Relaxed structures from a DFT study of these cases:
- an O vacancy with added F near the interface of amorphous Al2O3 on amorphous In3GaZn2O8
- an O vacancy near the interface of amorphous Al2O3 on amorphous In3GaZn2O8

They can include metastable forms and reference structures, such as a clean host or a free molecule. Learned potentials proposed many of the starting structures, and made any amorphous part.

A periodic cell (Al52Ga10In30O157Zn20, charge +2), relaxed in r2SCAN:
269
Lattice="11 0 0 0 11 0 0 0 26.1985" pbc="T T T"
O 0.318 10.04 0.215
O 7.525 9.451 0.275
In 8.218 3.506 0.39
O 5.425 7.104 0.386
In 2.54 3.72 0.626
Zn 3.588 0.325 0.738
Zn 6.903 0.229 0.776
O 9.16 5.196 0.97
Ga 5.695 5.263 0.988
O 6.007 3.221 1.12
In 3.427 7.433 1.113
In 9.392 9.097 1.098
O 1.299 7.71 1.159
O 3.833 5.192 1.409
In 0.057 6.004 1.41
Zn 0.054 2.384 1.627
O 9.185 2.231 1.686
O 3.271 9.665 1.723
O 3.304 2.02 1.888
Zn 1.337 9.711 1.958
O 1.021 3.963 2.26
O 5.86 0.118 2.42
O 9.455 7.466 2.409
O 0.878 0.775 2.579
O 8.873 10.513 2.59
O 6.489 5.702 2.689
Zn 8.429 5.723 2.7
In 5.352 2.13 2.77
O 3.971 7.261 3.147
Zn 4.158 5.182 3.408
Ga 10.337 0.083 3.544
Ga 2.365 1.533 3.465
Zn 8.895 2.731 3.512
In 4.305 9.474 3.544
O 0.593 6.5 3.614
O 0.254 9.425 3.628
O 7.18 1.979 3.924
O 9.441 4.52 3.993
Ga 10.217 7.721 4.113
In 7.287 10.717 4.14
O 4.734 3.515 4.2
O 6.165 8.949 4.219
O 3.593 0.386 4.277
In 0.667 4.43 4.311
Zn 2.34 7.113 4.274
O 10.058 1.523 4.613
In 6.425 6.908 4.565
O 2.685 5.285 4.823
O 1.803 2.576 4.881
O 8.552 7.144 5.011
O 2.979 8.715 5.195
Zn 1.21 9.482 5.354
In 6.354 2.884 5.624
O 8.884 10.189 5.564
O 6.864 4.999 5.676
O 10.874 8.098 5.894
Zn 4.357 0.525 6.044
O 6.406 0.533 6.008
In 8.975 5.028 6.037
In 3.186 3.874 6.173
O 0.118 4.835 6.308
O 5.192 6.935 6.275
In 9.159 1.065 6.481
Zn 1.216 1.576 6.502
O 4.569 2.39 6.649
O 8.166 2.987 6.789
In 8.911 8.438 6.828
O 1.282 10.648 6.836
Zn 0.423 6.569 7.05
In 3.902 8.265 7.088
Zn 5.881 5.472 7.321
O 10.666 1.885 7.552
O 9.386 6.456 7.638
O 4.356 10.317 7.619
O 2.157 2.848 7.729
O 1.812 7.771 7.863
O 7.191 8.807 7.958
In 6.462 10.821 8.031
O 4.212 4.726 8.121
Ga 0.947 9.482 8.187
O 8.385 0.584 8.432
In 4.031 2.583 8.735
O 10.199 9.18 8.782
In 7.835 2.806 8.887
O 5.984 1.742 9.002
O 6.858 4.898 8.979
In 0.418 3.023 9.053
Zn 8.716 5.622 9.232
O 4.397 8.001 9.189
O 9.53 3.902 9.738
Zn 2.33 7.535 9.808
In 6.574 8.109 9.799
O 1.82 9.695 9.812
In 3.939 10.116 9.804
O 3.294 1.111 10.04
In 4.876 5.281 10.079
In 9.318 0.133 10.22
Ga 10.189 8.079 10.324
O 6.053 10.105 10.314
O 1.824 3.703 10.419
O 8.535 7.211 10.401
O 10.892 1.423 10.459
O 0.573 6.93 10.598
Zn 1.524 0.464 10.684
O 4.643 3.331 10.784
O 8.04 1.782 10.907
Zn 6.054 1.897 11.018
O 3.25 6.339 11.077
O 6.044 6.628 11.266
O 9.888 9.525 11.532
Ga 3.015 2.754 11.606
In 1.482 5.311 11.749
In 9.385 3.044 11.886
O 3.682 9.47 11.944
Zn 7.938 6.314 12.097
Zn 5.51 10.388 12.339
O 2.149 1.275 12.373
In 4.494 7.495 12.415
O 10.814 4.379 12.62
O 5.457 1.21 12.688
O 7.958 4.498 12.666
O 2.826 4.086 12.896
O 6.065 8.787 13.132
O 10.056 1.479 13.3
Ga 9.922 8.917 13.298
O 8.686 7.522 13.444
Ga 0.874 1.387 13.652
O 0.605 8.253 13.725
In 2.467 9.443 13.655
O 3.305 7.493 14.051
Ga 5.86 1.942 14.326
O 5.613 3.798 14.309
Al 7.402 4.147 14.302
Al 0.029 4.219 14.344
O 7.688 2.385 14.504
Zn 3.762 4.296 14.498
O 1.249 10.857 14.588
In 7.21 8.323 14.695
O 0.9 2.785 14.825
O 1.145 5.484 14.766
O 9.309 9.894 14.791
Al 0.751 7.156 15.103
In 9.17 1.114 15.224
O 9.52 4.423 15.276
O 7.257 5.653 15.404
O 5.233 0.954 15.657
O 3.096 9.396 15.717
O 3.969 5.777 15.91
O 10.132 7.289 15.872
Al 3.61 7.654 15.913
Al 8.958 5.952 16.039
O 5.594 7.686 15.981
O 2.844 3.596 16.312
Al 9.718 9.009 16.343
Al 1.838 10.489 16.294
Al 5.691 5.882 16.429
O 1.882 7.101 16.446
Al 2.063 5.285 16.45
Al 1.201 2.588 16.609
O 8.023 8.506 16.663
O 7.876 0.365 16.792
O 10.366 2.022 16.784
O 2.059 1.094 16.914
O 0.268 9.697 16.944
Al 6.071 0.349 16.999
O 0.563 4.324 17.138
Al 9.764 3.667 17.284
O 5.581 4.311 17.416
O 5.47 9.801 17.546
O 8.036 3.01 17.6
Al 6.486 8.268 17.564
Al 3.936 3.758 17.698
O 8.902 5.266 17.65
O 3.918 7.675 17.938
O 6.639 6.429 17.973
Al 7.24 4.516 18.11
Al 8.005 1.401 18.242
O 2.564 10.186 18.23
O 2.685 5.135 18.358
Al 4.046 9.326 18.46
O 6.292 1.097 18.645
O 3.967 2.314 18.645
Al 0.844 9.557 18.691
Al 2.475 1.091 18.751
O 1.347 2.543 18.755
Al 2.764 6.86 19
Al 1.053 4.32 19.062
O 10.117 3.476 19.153
O 1.372 7.933 19.217
O 6.813 8.498 19.306
O 10.161 9.059 19.277
O 9.221 0.882 19.4
O 0.732 0.204 19.519
Al 10.797 1.839 19.491
O 0.081 5.734 19.466
Al 7.216 6.787 19.717
Al 5.033 1.586 19.925
O 7.494 4.698 19.866
Al 9.423 5.018 19.92
Al 10.66 7.409 19.927
O 8.927 6.782 20.044
O 4.482 9.305 20.199
Al 9.392 10.302 20.239
O 3.366 0.744 20.378
Al 6.258 9.699 20.516
O 3.461 6.661 20.634
O 1.817 4.237 20.864
O 5.97 6.331 20.905
O 5.875 2.843 20.967
O 5.785 0.384 21.131
O 7.923 10.031 21.061
O 0.351 1.896 21.232
Al 6.171 4.587 21.3
Al 0.827 0.183 21.431
O 1.874 9.761 21.47
Al 3.597 10.261 21.457
O 9.819 4.626 21.618
Al 2.874 5.399 21.683
O 0.059 7.412 21.657
Al 4.853 7.449 21.741
O 10.285 10.426 21.74
Al 1.29 3.059 22.07
O 6.121 8.734 22.091
Al 6.538 1.647 22.224
O 4.315 4.526 22.265
Al 1.593 8.126 22.393
Al 0.042 5.742 22.53
O 3.49 8.409 22.584
O 8.163 2.296 22.675
Al 7.563 9.541 22.713
O 7.16 4.829 22.821
O 1.827 6.281 22.797
O 2.684 2.348 22.957
Al 8.807 4.101 22.984
O 3.98 10.922 23.163
O 0.602 4.026 23.327
O 0.955 0.374 23.379
Al 10.414 9.999 23.435
O 7.023 0.073 23.525
Al 4.093 3.273 23.471
O 8.963 8.879 23.533
O 5.531 2.243 23.64
O 5.041 6.705 23.561
Al 2.6 0.784 23.8
O 9.739 5.843 23.776
O 0.692 8.79 23.876
Al 6.448 5.803 24.131
Al 4.067 8.043 24.216
Al 8.536 1.516 24.25
Al 5.383 10.896 24.288
Al 9.185 7.339 24.451
O 9.81 0.321 24.585
O 9.328 3.325 24.611
O 7.458 7.119 24.807
O 5.32 9.184 24.825
Al 0.057 3.808 24.968
O 3.954 3.338 25.252
O 2.757 7.994 25.344
Al 0.512 0.57 25.367
O 2.336 0.504 25.481
O 6.402 4.62 25.454
O 7.419 1.794 25.621
Al 5.652 2.597 25.556
Al 0.958 8.377 25.633
O 5.157 0.777 25.823
O 10.21 7.723 25.825
Al 6.486 8.245 25.798
O 0.499 2.299 25.862
O 0.975 4.939 25.963

A periodic cell (Al52Ga10In30O157Zn20, charge +2), relaxed in r2SCAN:
269
Lattice="11 0 0 0 11 0 0 0 26.1985" pbc="T T T"
O 7.534 9.444 0.241
O 0.335 10.033 0.214
In 8.223 3.483 0.423
In 2.567 3.726 0.634
O 5.536 7.129 0.614
Zn 6.921 0.206 0.794
Zn 3.589 0.316 0.755
Ga 5.732 5.243 1.046
O 9.219 5.152 1.011
O 5.977 3.15 1.149
In 3.47 7.429 1.111
In 9.389 9.086 1.089
O 1.322 7.699 1.174
O 3.859 5.189 1.423
In 0.09 5.995 1.425
Zn 0.066 2.407 1.623
O 9.2 2.211 1.711
O 3.275 9.657 1.738
O 3.298 2.013 1.894
Zn 1.34 9.687 1.958
O 1.043 3.97 2.28
O 5.863 0.091 2.434
O 9.451 7.467 2.415
O 0.875 0.773 2.568
O 8.862 10.503 2.581
Zn 8.452 5.718 2.708
In 5.33 2.097 2.803
O 6.519 5.608 2.767
O 3.975 7.247 3.17
Zn 4.145 5.175 3.417
Ga 10.333 0.092 3.51
Ga 2.353 1.526 3.457
Zn 8.894 2.731 3.526
In 4.318 9.468 3.547
O 0.585 6.503 3.639
O 0.242 9.427 3.624
O 7.178 1.973 3.933
O 9.449 4.51 4.022
Ga 10.206 7.728 4.119
In 7.286 10.704 4.145
O 4.711 3.506 4.228
O 6.167 8.938 4.245
O 3.607 0.401 4.271
In 0.66 4.431 4.333
Zn 2.34 7.117 4.276
O 10.058 1.507 4.613
In 6.412 6.894 4.571
O 2.672 5.289 4.836
O 1.795 2.569 4.874
O 8.544 7.138 5.021
O 2.986 8.722 5.196
Zn 1.207 9.475 5.335
In 6.365 2.89 5.626
O 8.864 10.181 5.577
O 6.851 5 5.713
O 10.864 8.108 5.903
Zn 4.349 0.536 6.046
O 6.395 0.533 6.008
In 8.966 5.041 6.048
In 3.204 3.847 6.134
O 0.109 4.821 6.349
O 5.208 6.967 6.308
In 9.153 1.061 6.475
Zn 1.229 1.546 6.481
O 4.592 2.396 6.67
O 8.182 2.988 6.791
In 8.888 8.443 6.833
O 1.344 10.631 6.817
Zn 0.42 6.575 7.048
In 3.9 8.294 7.096
Zn 5.859 5.483 7.341
O 10.695 1.773 7.574
O 9.377 6.478 7.64
O 4.339 10.35 7.643
O 2.161 2.842 7.692
O 1.811 7.783 7.86
O 7.186 8.845 8
In 6.437 10.848 8.034
O 4.2 4.747 8.149
Ga 0.945 9.492 8.169
O 8.357 0.607 8.42
In 4.022 2.62 8.737
O 10.195 9.213 8.777
In 7.795 2.812 8.881
O 5.952 1.746 9.033
In 0.408 3.047 8.978
O 6.848 4.899 8.999
Zn 8.697 5.637 9.221
O 4.379 8.053 9.216
O 9.523 3.907 9.675
Zn 2.344 7.552 9.793
In 6.557 8.168 9.839
O 1.808 9.732 9.8
In 3.923 10.168 9.828
O 3.246 1.171 10.069
In 4.888 5.294 10.103
In 9.301 0.135 10.186
Ga 10.187 8.097 10.312
O 1.821 3.7 10.353
O 8.531 7.232 10.383
O 6.02 10.154 10.384
O 10.838 1.48 10.467
O 0.578 6.951 10.568
Zn 1.449 0.465 10.67
O 4.639 3.349 10.801
O 8.014 1.778 10.893
Zn 6.056 1.95 11.075
O 3.252 6.354 11.08
O 6.037 6.67 11.288
Ga 2.981 2.688 11.535
O 9.891 9.551 11.516
In 1.485 5.304 11.675
In 9.429 3.018 11.784
O 3.657 9.538 11.962
Zn 7.949 6.298 12.053
O 2.083 1.243 12.361
In 4.471 7.561 12.404
Zn 5.457 10.498 12.426
O 10.821 4.376 12.535
O 7.941 4.462 12.565
O 5.425 1.345 12.797
O 2.775 4.017 12.83
O 5.986 8.868 13.2
O 9.999 1.488 13.292
Ga 9.882 8.946 13.287
O 8.653 7.55 13.38
Ga 0.815 1.372 13.638
In 2.417 9.448 13.647
O 0.564 8.265 13.707
O 3.249 7.495 14.024
Al 7.648 4.209 14.281
Al 10.995 4.221 14.259
Ga 5.835 2.101 14.443
O 7.655 2.447 14.542
Zn 3.585 4.186 14.459
O 5.632 4.059 14.55
O 1.204 10.856 14.587
O 1.082 5.484 14.742
In 7.144 8.186 14.678
O 0.837 2.787 14.795
O 9.294 9.92 14.786
O 9.429 4.489 15.055
Al 0.727 7.17 15.084
In 9.117 1.102 15.208
O 7.329 5.749 15.299
O 3.04 9.362 15.715
O 5.21 1.093 15.763
O 3.794 5.697 15.803
Al 5.583 5.534 15.913
O 10.112 7.314 15.851
O 5.53 7.459 15.927
Al 3.577 7.6 15.896
Al 8.983 5.962 16.017
O 2.773 3.543 16.288
Al 9.651 9.018 16.33
Al 1.788 10.472 16.282
Al 1.982 5.249 16.413
O 1.823 7.074 16.461
Al 1.119 2.577 16.584
O 7.953 8.479 16.617
O 7.85 0.376 16.804
O 10.283 2.037 16.763
O 1.983 1.085 16.895
O 0.212 9.707 16.939
Al 6.054 0.287 17.003
O 0.482 4.298 17.118
O 5.545 4.365 17.331
Al 9.707 3.617 17.418
O 5.437 9.706 17.441
Al 6.427 8.103 17.536
Al 3.904 3.784 17.645
O 8.902 5.229 17.589
O 7.955 3.025 17.717
O 3.872 7.657 17.886
Al 7.179 4.624 18.126
O 6.723 6.414 18.09
O 2.544 10.198 18.218
Al 7.961 1.388 18.279
O 2.619 5.108 18.298
Al 4.013 9.303 18.395
O 3.979 2.345 18.594
O 6.265 0.95 18.707
Al 2.46 1.108 18.702
O 1.31 2.531 18.75
Al 0.788 9.573 18.675
Al 2.65 6.849 18.866
Al 1.025 4.307 19.076
O 10.109 3.467 19.219
O 1.312 7.954 19.173
O 6.794 8.534 19.287
O 10.11 9.061 19.28
O 9.216 0.89 19.411
O 0.715 0.18 19.549
O 0.052 5.732 19.464
Al 10.798 1.822 19.555
Al 7.22 6.823 19.772
Al 5.012 1.628 19.904
O 7.487 4.713 19.913
Al 10.647 7.417 19.941
Al 9.396 5.02 19.988
O 8.927 6.792 20.119
O 4.456 9.252 20.184
O 3.343 0.813 20.314
Al 9.399 10.316 20.262
O 3.378 6.663 20.483
Al 6.286 9.757 20.471
O 1.819 4.228 20.847
O 5.904 6.369 20.91
O 5.891 2.816 20.972
O 7.906 10.136 21.084
O 5.619 0.344 21.172
O 0.389 1.873 21.267
Al 6.127 4.611 21.335
Al 4.726 7.661 21.324
Al 3.714 10.445 21.422
Al 0.871 0.154 21.469
O 2.013 9.798 21.531
Al 2.887 5.427 21.626
O 9.828 4.61 21.654
O 0.101 7.42 21.655
O 10.329 10.379 21.745
O 6.102 8.73 22.017
Al 1.33 3.057 22.083
O 4.322 4.538 22.197
Al 6.499 1.623 22.278
Al 1.643 8.117 22.405
Al 0.065 5.732 22.55
O 3.541 8.197 22.584
O 8.152 2.256 22.69
Al 7.521 9.523 22.708
O 7.159 4.821 22.845
O 1.837 6.245 22.779
O 2.735 2.36 22.965
Al 8.792 4.063 22.986
O 3.978 10.894 23.2
O 0.624 4.008 23.338
O 0.975 0.382 23.407
Al 10.404 9.966 23.446
O 6.942 0.042 23.51
Al 4.112 3.349 23.494
O 8.941 8.861 23.511
O 5.552 2.329 23.66
Al 2.622 0.801 23.83
O 9.78 5.841 23.802
O 0.705 8.778 23.875
O 4.961 6.397 24.06
Al 6.507 5.727 24.24
Al 4.086 7.853 24.217
Al 8.569 1.531 24.28
Al 5.359 10.765 24.332
Al 9.204 7.333 24.457
O 9.809 0.296 24.581
O 9.33 3.311 24.609
O 7.5 7.084 24.849
O 5.324 9.061 24.809
Al 0.061 3.81 24.974
O 3.981 3.347 25.279
Al 0.52 0.564 25.365
O 2.769 7.996 25.354
O 2.343 0.534 25.507
O 7.434 1.751 25.642
Al 5.658 2.545 25.576
O 6.557 4.569 25.578
Al 0.982 8.371 25.64
O 5.157 0.723 25.815
O 10.229 7.729 25.827
Al 6.498 8.187 25.828
O 0.471 2.29 25.863
O 0.998 4.924 25.971

A periodic cell (Al52Ga10In30O157Zn20, charge +2), relaxed in r2SCAN:
269
Lattice="11 0 0 0 11 0 0 0 26.1985" pbc="T T T"
O 0.327 10.051 0.2
O 7.529 9.463 0.258
In 8.242 3.503 0.402
In 2.551 3.748 0.642
O 5.535 7.135 0.622
Zn 6.927 0.233 0.816
Zn 3.585 0.347 0.78
O 9.216 5.18 0.996
Ga 5.726 5.25 1.056
In 3.467 7.445 1.108
In 9.392 9.104 1.086
O 5.967 3.189 1.166
O 1.319 7.722 1.167
O 3.849 5.208 1.431
In 0.087 6.018 1.411
Zn 0.055 2.422 1.619
O 9.188 2.233 1.718
O 3.275 9.673 1.735
O 3.297 2.042 1.92
Zn 1.339 9.71 1.948
O 1.035 3.986 2.267
O 5.855 0.112 2.446
O 9.449 7.486 2.412
O 0.872 0.792 2.562
O 8.861 10.521 2.579
Zn 8.459 5.727 2.702
In 5.33 2.123 2.814
O 6.526 5.625 2.768
O 3.967 7.267 3.167
Zn 4.14 5.192 3.424
Ga 10.334 0.106 3.506
Ga 2.345 1.536 3.471
Zn 8.885 2.743 3.533
In 4.314 9.473 3.549
O 0.583 6.516 3.623
O 0.248 9.445 3.624
O 7.174 1.981 3.943
O 9.457 4.52 4.009
Ga 10.213 7.743 4.112
In 7.284 10.713 4.147
O 4.715 3.53 4.244
O 6.167 8.943 4.242
O 3.577 0.389 4.279
In 0.663 4.444 4.319
Zn 2.33 7.131 4.267
O 10.067 1.52 4.614
In 6.427 6.898 4.56
O 2.665 5.304 4.834
O 1.79 2.581 4.889
O 8.556 7.143 5.018
O 2.976 8.723 5.205
Zn 1.21 9.502 5.341
In 6.359 2.88 5.645
O 8.868 10.185 5.573
O 6.876 4.991 5.698
O 10.876 8.117 5.899
Zn 4.344 0.514 6.043
O 6.386 0.527 6.004
In 8.981 5.04 6.039
In 3.202 3.866 6.139
O 0.117 4.833 6.329
O 5.204 6.936 6.277
In 9.187 1.057 6.475
Zn 1.218 1.586 6.515
O 4.559 2.377 6.653
O 8.199 2.977 6.772
In 8.9 8.438 6.822
O 1.299 10.657 6.834
Zn 0.428 6.579 7.039
In 3.903 8.252 7.085
Zn 5.892 5.477 7.322
O 10.681 1.834 7.608
O 9.399 6.476 7.646
O 4.353 10.302 7.614
O 2.153 2.881 7.727
O 1.81 7.779 7.875
O 7.198 8.799 7.984
In 6.462 10.812 8.016
O 4.209 4.745 8.105
Ga 0.953 9.492 8.18
O 8.384 0.575 8.406
In 4.032 2.608 8.722
O 10.202 9.203 8.79
In 7.861 2.804 8.856
O 5.996 1.763 8.95
In 0.438 3.06 9.045
O 6.868 4.883 8.969
Zn 8.701 5.628 9.215
O 4.396 7.989 9.203
O 9.544 3.915 9.723
Zn 2.328 7.547 9.811
In 6.583 8.131 9.838
O 1.816 9.726 9.813
In 3.935 10.127 9.776
O 3.312 1.128 10.021
In 4.86 5.319 10.047
In 9.37 0.123 10.156
Ga 10.181 8.066 10.307
O 6.034 10.133 10.286
O 8.531 7.197 10.411
O 10.898 1.459 10.485
O 1.84 3.709 10.451
O 0.582 6.95 10.625
Zn 1.548 0.527 10.653
O 4.654 3.37 10.752
O 8.063 1.757 10.868
Zn 6.079 1.917 10.926
O 3.243 6.366 11.103
O 6.04 6.599 11.261
O 9.909 9.521 11.511
Ga 3.075 2.787 11.625
In 9.401 3.023 11.835
In 1.49 5.318 11.766
O 3.667 9.496 11.937
Zn 7.92 6.229 12.085
Zn 5.506 10.437 12.331
O 2.193 1.303 12.376
In 4.506 7.526 12.401
O 5.397 1.29 12.561
O 10.797 4.391 12.59
O 7.911 4.409 12.676
O 2.89 4.131 12.926
O 6.141 8.782 12.96
O 10.082 1.506 13.298
Ga 9.896 8.874 13.25
O 8.72 7.438 13.398
In 2.33 9.438 13.517
Ga 0.893 1.448 13.617
O 0.559 8.254 13.779
O 3.279 7.596 14.037
Ga 5.982 1.799 14.226
Al 10.921 4.235 14.319
Al 7.505 4.093 14.374
O 5.677 3.618 14.518
Zn 3.878 4.312 14.502
O 7.746 2.293 14.56
In 7.292 8.416 14.573
O 1.232 10.877 14.551
O 9.209 9.854 14.683
O 0.905 2.853 14.789
O 0.984 5.526 14.806
O 5.688 0.197 15.009
In 9.232 1.037 15.215
O 9.36 4.437 15.182
Al 0.577 7.199 15.199
O 7.192 5.722 15.377
O 3.182 9.57 15.678
O 4.213 5.874 15.834
O 5.453 8.274 15.788
Al 3.605 7.595 15.859
Al 4.886 10.029 15.897
O 10.029 7.295 16.02
Al 8.866 5.961 16.096
O 2.845 3.699 16.28
Al 1.753 10.546 16.27
Al 1.874 5.26 16.437
O 1.899 7.09 16.392
Al 5.807 5.78 16.528
Al 9.467 9.355 16.49
Al 1.183 2.61 16.57
O 7.911 8.457 16.579
O 10.426 2.022 16.72
O 2.132 1.15 16.829
O 0.246 9.732 16.892
O 8.605 10.927 16.96
O 0.468 4.311 17.134
Al 9.696 3.508 17.362
O 5.605 4.293 17.541
Al 6.43 8.471 17.542
O 8.67 5.021 17.607
O 5.274 9.933 17.596
O 7.981 2.62 17.688
Al 3.9 3.788 17.715
O 6.462 6.683 17.899
O 3.832 7.739 17.871
O 2.499 10.21 18.165
Al 7.974 0.949 18.265
Al 7.216 4.077 18.258
O 2.616 5.143 18.299
O 4.084 2.28 18.552
Al 3.94 9.342 18.553
Al 2.501 1.104 18.705
O 1.365 2.547 18.722
Al 0.769 9.597 18.651
Al 2.656 6.88 18.869
Al 0.997 4.309 19.084
O 1.29 7.961 19.123
O 6.477 0.589 19.159
O 10.11 3.446 19.18
O 6.862 8.673 19.27
O 10.098 9.09 19.259
O 0.009 5.735 19.411
O 0.774 0.197 19.541
O 9.282 0.859 19.474
Al 10.815 1.804 19.545
Al 7.149 6.901 19.609
Al 5.074 1.556 19.929
O 7.451 4.649 19.892
Al 9.358 5.021 19.932
O 8.862 6.784 19.936
Al 10.612 7.423 19.882
O 4.487 9.3 20.239
O 3.385 0.784 20.292
Al 6.359 10.04 20.348
Al 9.425 10.314 20.324
O 3.385 6.721 20.473
O 1.812 4.269 20.833
O 5.908 6.404 20.803
O 5.865 2.842 20.958
O 7.935 10.217 21.159
O 0.433 1.89 21.251
Al 6.1 4.652 21.32
Al 4.785 7.736 21.327
O 5.532 0.38 21.389
Al 0.914 0.173 21.491
O 2.053 9.821 21.546
Al 3.77 10.476 21.513
O 9.782 4.653 21.612
Al 2.883 5.483 21.611
O 0.076 7.433 21.598
O 10.397 10.357 21.759
O 6.12 8.764 22.018
Al 1.341 3.088 22.081
O 4.316 4.589 22.181
Al 6.468 1.691 22.306
Al 1.64 8.144 22.388
Al 0.037 5.759 22.517
O 3.554 8.205 22.584
O 8.13 2.282 22.688
Al 7.494 9.551 22.726
O 7.14 4.859 22.822
O 1.81 6.279 22.754
O 2.746 2.408 22.973
Al 8.771 4.079 22.969
O 0.59 4.036 23.308
O 3.944 10.901 23.307
O 0.992 0.424 23.427
Al 4.109 3.416 23.508
O 8.93 8.875 23.515
Al 10.393 9.967 23.462
O 6.978 0.077 23.599
O 5.55 2.401 23.683
O 9.768 5.869 23.776
Al 2.622 0.869 23.889
O 0.701 8.784 23.862
O 4.956 6.405 24.067
Al 6.506 5.742 24.245
Al 4.094 7.873 24.219
Al 8.499 1.489 24.265
Al 5.367 10.782 24.38
Al 9.195 7.35 24.456
O 9.797 0.31 24.569
O 9.302 3.345 24.593
O 5.331 9.072 24.831
O 7.499 7.09 24.869
Al 0.032 3.841 24.954
O 3.964 3.385 25.29
O 2.769 8.013 25.349
Al 0.496 0.599 25.364
O 2.315 0.619 25.562
Al 5.654 2.593 25.595
O 6.546 4.569 25.57
Al 0.982 8.386 25.631
O 7.425 1.775 25.665
O 5.149 0.765 25.841
O 10.229 7.743 25.82
Al 6.503 8.197 25.848
O 0.42 2.324 25.854
O 0.988 4.945 25.952
